Relaxed crystal structures

LiF (Fm-3m), relaxed in PBE:
{"group": "Fm-3m", "cell": {"a": 4.068}, "sites": [["Li", "4a", 0, 0, 0], ["F", "4b", 0.5, 0.5, 0.5]]}

Li2NiF4 (Imma), relaxed in PBE:
{"group": "Imma", "cell": {"a": 5.875, "b": 6.011, "c": 8.413}, "sites": [["Ni", "4a", 0, 0, 0], ["Li", "4d", 0.25, 0.25, 0.75], ["Li", "4e", 0, 0.25, 0.3615], ["F", "8h", 0, -0.0162, 0.2372], ["F", "8i", 0.2358, 0.25, -0.0017]]}

Li2MnF5 (C2/c), relaxed in PBE:
{"group": "C2/c", "cell": {"a": 10.188, "b": 4.96, "c": 7.623, "beta": 112.02}, "sites": [["Mn", "4a", 0, 0, 0], ["F", "4e", 0, 0.2201, 0.25], ["F", "8f", 0.0902, 0.3021, -0.0429], ["F", "8f", 0.1747, -0.157, 0.1459], ["Li", "8f", 0.1416, 0.5064, 0.2618]]}

Li2BeF4 (Fd-3m), relaxed in PBE:
{"group": "Fd-3m", "origin": 2, "cell": {"a": 7.863}, "sites": [["Be", "8a", 0.125, 0.125, 0.125], ["Li", "16d", 0.5, 0.5, 0.5], ["F", "32e", 0.2424, 0.2424, 0.2424]]}

Li3AlF6 (R3), relaxed in PBE:
{"group": "R3", "cell": {"a": 4.984, "c": 13.603}, "sites": [["Al", "3a", 0, 0, 0.335], ["Li", "3a", 0, 0, 0.1276], ["Li", "3a", 0, 0, 0.6394], ["Li", "3a", 0, 0, 0.8504], ["F", "9b", 0.2972, 0.0097, 0.2515], ["F", "9b", 0.0255, 0.7055, 0.4069]]}

Li2AlB2F2 (R3m), relaxed in PBE:
{"group": "R3m", "cell": {"a": 3.006, "c": 25.657}, "sites": [["B", "3a", "1/3", "2/3", 0.0014], ["B", "3a", "2/3", "1/3", 0], ["Al", "3a", 0, 0, 0.0556], ["F", "3a", "2/3", "1/3", 0.1266], ["Li", "3a", "1/3", "2/3", 0.1705], ["F", "3a", 0, 0, 0.2163], ["Li", "3a", "2/3", "1/3", 0.2619]]}

Li2MgB2F2 (R3m), relaxed in PBE:
{"group": "R3m", "cell": {"a": 3.054, "c": 25.624}, "sites": [["B", "3a", "1/3", "2/3", 0.0014], ["B", "3a", "2/3", "1/3", 0.0004], ["Mg", "3a", 0, 0, 0.0636], ["F", "3a", "2/3", "1/3", 0.1158], ["Li", "3a", "1/3", "2/3", 0.1803], ["F", "3a", 0, 0, 0.2087], ["Li", "3a", "2/3", "1/3", 0.2758]]}

BeB2 (Cmcm), relaxed in PBE:
{"group": "Cmcm", "cell": {"a": 2.969, "b": 6.048, "c": 5.129}, "sites": [["B", "8f", 0, 0.2278, 0.0891], ["Be", "4c", 0, 0.9112, 0.25]]}

Li6Ti2B6F5 (R-3m), relaxed in PBE:
{"group": "R-3m", "cell": {"a": 2.989, "c": 65.353}, "sites": [["B", "6c", "1/3", "2/3", 0], ["Ti", "6c", 0, 0, 0.0248], ["B", "6c", "1/3", "2/3", 0.0493], ["B", "6c", "2/3", "1/3", 0.0492], ["Li", "6c", 0, 0, 0.0775], ["F", "6c", "2/3", "1/3", 0.0959], ["Li", "6c", "1/3", "2/3", 0.1136], ["F", "6c", 0, 0, 0.1313], ["Li", "6c", "2/3", "1/3", 0.149], ["F", "3b", 0, 0, 0.5]]}
